Relaxed structures from a DFT study of a free-standing (110) film of 8 cation layers cut from monoclinic (P21/c) Hf0.5Zr0.5O2; Hf and Zr in alternate planes, bare

They can include metastable forms, forms that only their symmetry keeps from distorting, and reference structures, such as a clean host or a free molecule. Many lattices were held, and may come from another functional. Learned potentials proposed many of the starting structures, and made any amorphous part.

A film (8 Hf, 32 O and 8 Zr atoms), relaxed in r2SCAN+rVV10:
48
Lattice="5.2694 0 0 -0.8172 7.2492 0 0 0 27" pbc="T T F"
O 3.296 2.08 7.015
O 0.526 1.989 7.066
O 2.188 6.355 7.158
Zr 4.624 3.69 7.372
O -0.496 5.784 7.37
Hf 4.522 0.354 7.53
O 1.028 4.007 8.49
Zr 1.976 2.182 8.631
Hf 1.147 6.03 8.789
O 3.653 3.549 9.038
O 0.703 0.456 9.106
O 3.355 0.536 9.221
O 2.347 5.582 10.544
O -0.294 5.498 10.625
O 1.982 2.632 10.719
Zr 4.601 0.022 10.883
Hf 3.685 3.866 11.073
O 4.616 2.059 11.293
O 1.089 0.316 12.044
Zr 1.117 5.733 12.322
Hf 1.065 2.313 12.498
O 2.906 6.911 12.669
O 2.467 4.007 12.805
O -0.163 4.064 12.757
O 2.346 1.827 14.174
O 4.973 1.774 14.216
O 1.113 6.187 14.35
Zr 3.742 3.55 14.493
Hf 3.686 0.123 14.676
O 3.745 5.558 14.954
O 0.226 3.819 15.683
Zr 1.118 1.992 15.912
Hf 0.207 5.836 16.119
O 2.856 3.222 16.292
O 2.461 0.249 16.442
O 5.102 0.344 16.357
O 1.453 5.298 17.77
O 4.113 5.384 17.884
O 1.17 2.323 17.953
Zr 2.845 7.073 18.198
Hf 2.823 3.676 18.362
O 3.784 1.864 18.489
Zr 0.291 5.497 19.498
O 0.086 0.119 19.64
Hf 0.172 2.182 19.596
O 4.266 3.854 19.924
O 1.86 6.696 19.856
O 1.515 3.743 19.985
